Relaxed point defects in Ni4Cu3Al (I4/mmm)

Each is one defect in a periodic cell, named by the atoms that it adds and removes. Nearby atoms may have rearranged, and its site needn't be the most stable one. Unless it was free, the lattice is the bulk crystal's, which may come from another functional.

One Ni vacancy (Al9Cu27Ni35), relaxed in r2SCAN:
71
Lattice="-5.4508 -5.4508 -6.6958 -5.4508 5.4508 -6.6958 5.4508 5.4508 -6.6958" pbc="T T T"
Cu -3.627 3.627 -16.726
Ni -5.451 3.647 -15.077
Ni -3.648 5.462 -15.09
Ni -1.83 7.268 -15.085
Ni -7.283 1.817 -15.048
Ni -3.619 1.817 -15.048
Ni -1.806 3.624 -15.031
Al -5.451 1.817 -13.406
Cu -3.642 3.642 -13.398
Al -1.825 5.466 -13.402
Al -1.825 9.069 -13.402
Cu 0 0.015 -13.332
Al -1.793 1.817 -13.324
Cu 0 3.619 -13.332
Ni -9.048 -0.042 -11.723
Ni -5.451 -0.002 -11.718
Ni -1.853 -0.042 -11.723
Ni -7.266 1.817 -11.721
Ni -3.635 1.817 -11.721
Ni -5.451 3.636 -11.718
Ni -1.853 3.676 -11.723
Ni -3.649 5.465 -11.719
Ni 0 5.456 -11.72
Ni -1.821 7.268 -11.717
Ni 0 9.079 -11.72
Cu 0 0.032 -10.117
Cu -1.785 1.817 -10.111
Cu 1.785 1.817 -10.111
Cu 0 3.602 -10.117
Cu -5.451 -1.826 -10.026
Cu -1.824 -1.824 -10.031
Cu -7.262 -0.01 -10.041
Cu -3.639 -0.01 -10.041
Cu -5.451 1.817 -10.039
Cu -3.639 3.643 -10.041
Cu -1.824 5.458 -10.031
Cu 1.824 5.458 -10.031
Cu 0 7.268 -10.038
Ni -5.451 -0.007 -8.361
Ni -1.803 0.012 -8.394
Ni -3.621 1.817 -8.389
Ni 0 1.817 -8.401
Ni -5.451 3.641 -8.361
Ni -1.803 3.622 -8.394
Ni 1.803 3.622 -8.394
Ni 0 5.437 -8.381
Ni -5.451 -3.634 -8.316
Ni -3.645 -1.826 -8.336
Ni -3.645 5.46 -8.336
Ni 3.645 5.46 -8.336
Cu -1.808 -1.808 -6.702
Al -3.626 0.015 -6.706
Al 0 0.003 -6.704
Cu -5.451 1.817 -6.706
Cu -1.81 1.817 -6.707
Cu 1.81 1.817 -6.707
Al -3.626 3.618 -6.706
Al 0 3.631 -6.704
Cu -1.808 5.442 -6.702
Cu 1.808 5.442 -6.702
Al -3.657 -3.634 -6.628
Ni -3.597 -1.775 -5.027
Ni -1.802 0.014 -5.023
Ni -3.629 1.817 -5.021
Ni 0 1.817 -5.025
Ni -1.802 3.62 -5.023
Ni 1.802 3.62 -5.023
Cu -1.811 -1.807 -3.345
Cu 0 0.009 -3.33
Cu -1.808 1.817 -3.337
Cu 1.808 1.817 -3.337

One Cu vacancy (Al9Cu26Ni36), relaxed in r2SCAN:
71
Lattice="-5.4508 -5.4508 -6.6958 -5.4508 5.4508 -6.6958 5.4508 5.4508 -6.6958" pbc="T T T"
Cu -3.636 3.636 -16.728
Ni -7.28 1.811 -15.06
Ni -3.622 1.811 -15.06
Ni -5.451 3.627 -15.05
Ni -1.811 3.622 -15.06
Ni -3.627 5.451 -15.05
Ni -1.811 7.28 -15.06
Al -5.451 1.806 -13.392
Al -1.775 1.775 -13.392
Cu -3.621 3.621 -13.392
Al -1.806 5.451 -13.392
Ni -9.12 0 -11.723
Ni -5.451 0 -11.724
Ni -1.782 0 -11.723
Ni -7.28 1.811 -11.724
Ni -3.622 1.811 -11.724
Ni 0 1.782 -11.723
Ni -5.451 3.627 -11.733
Ni -1.811 3.622 -11.724
Ni -3.627 5.451 -11.733
Ni 0 5.451 -11.724
Ni -1.811 7.28 -11.724
Ni 0 9.12 -11.723
Cu -3.636 3.636 -10.055
Cu -5.451 -1.819 -10.041
Cu -1.815 -1.815 -10.033
Cu -7.27 0 -10.046
Cu -3.631 0 -10.046
Cu 0 0 -10.026
Cu -5.451 1.819 -10.041
Cu -1.815 1.815 -10.033
Cu 1.815 1.815 -10.033
Cu 0 3.631 -10.046
Cu -1.819 5.451 -10.041
Cu 1.819 5.451 -10.041
Cu 0 7.27 -10.046
Ni -5.451 -3.669 -8.365
Ni -3.64 -1.829 -8.364
Ni -5.451 0 -8.363
Ni -1.824 0 -8.354
Ni -3.64 1.829 -8.364
Ni 0 1.824 -8.354
Ni -1.829 3.64 -8.364
Ni 1.829 3.64 -8.364
Ni -5.451 3.669 -8.365
Ni -3.669 5.451 -8.365
Ni 0 5.451 -8.363
Ni 3.669 5.451 -8.365
Al -3.676 -3.676 -6.696
Cu -5.451 -1.841 -6.696
Cu -1.83 -1.83 -6.696
Al -3.645 0 -6.696
Al 0 0 -6.696
Cu -5.451 1.841 -6.696
Cu -1.83 1.83 -6.696
Cu 1.83 1.83 -6.696
Al 0 3.645 -6.696
Al -3.676 3.676 -6.696
Al 3.676 3.676 -6.696
Cu -1.841 5.451 -6.696
Cu 1.841 5.451 -6.696
Ni -3.64 -1.829 -5.028
Ni -1.824 0 -5.037
Ni -3.64 1.829 -5.028
Ni 0 1.824 -5.037
Ni -1.829 3.64 -5.028
Ni 1.829 3.64 -5.028
Cu -1.815 -1.815 -3.359
Cu 0 0 -3.366
Cu -1.815 1.815 -3.359
Cu 1.815 1.815 -3.359

One Al vacancy (Al8Cu27Ni36), relaxed in r2SCAN:
71
Lattice="-5.4508 -5.4508 -6.6958 -5.4508 5.4508 -6.6958 5.4508 5.4508 -6.6958" pbc="T T T"
Cu -3.637 3.637 -16.745
Ni -7.26 1.829 -15.058
Ni -3.641 1.829 -15.058
Ni -1.829 3.641 -15.058
Ni -5.451 3.673 -15.061
Ni -3.673 5.451 -15.061
Ni -1.829 7.26 -15.058
Al -5.451 1.842 -13.392
Al -1.835 1.835 -13.392
Cu -3.68 3.68 -13.392
Al -1.842 5.451 -13.392
Ni -9.077 0 -11.738
Ni -5.451 0 -11.715
Ni -1.824 0 -11.738
Ni -7.26 1.829 -11.725
Ni -3.641 1.829 -11.725
Ni 0 1.824 -11.738
Ni -1.829 3.641 -11.725
Ni -5.451 3.673 -11.722
Ni -3.673 5.451 -11.722
Ni 0 5.451 -11.715
Ni -1.829 7.26 -11.725
Ni 0 9.077 -11.738
Cu 0 0 -10.074
Cu -5.451 -1.829 -10.042
Cu -1.813 -1.813 -10.05
Cu -7.28 0 -10.045
Cu -3.622 0 -10.045
Cu -5.451 1.829 -10.042
Cu -1.813 1.813 -10.05
Cu 1.813 1.813 -10.05
Cu -3.637 3.637 -10.038
Cu 0 3.622 -10.045
Cu -1.829 5.451 -10.042
Cu 1.829 5.451 -10.042
Cu 0 7.28 -10.045
Ni -3.622 -1.809 -8.362
Ni -5.451 0 -8.372
Ni -1.778 0 -8.366
Ni -3.622 1.809 -8.362
Ni 0 1.778 -8.366
Ni -1.809 3.622 -8.362
Ni 1.809 3.622 -8.362
Ni 0 5.451 -8.372
Ni -5.451 -3.626 -8.349
Ni -5.451 3.626 -8.349
Ni -3.626 5.451 -8.349
Ni 3.626 5.451 -8.349
Al -3.616 -3.616 -6.696
Cu -5.451 -1.803 -6.696
Cu -1.771 -1.771 -6.696
Al -3.609 0 -6.696
Cu -5.451 1.803 -6.696
Cu -1.771 1.771 -6.696
Cu 1.771 1.771 -6.696
Al -3.616 3.616 -6.696
Al 0 3.609 -6.696
Al 3.616 3.616 -6.696
Cu -1.803 5.451 -6.696
Cu 1.803 5.451 -6.696
Ni -3.622 -1.809 -5.03
Ni -1.778 0 -5.026
Ni -3.622 1.809 -5.03
Ni 0 1.778 -5.026
Ni -1.809 3.622 -5.03
Ni 1.809 3.622 -5.03
Cu -1.813 -1.813 -3.342
Cu 0 0 -3.318
Cu -1.813 1.813 -3.342
Cu 1.813 1.813 -3.342
Cu 0 0 0
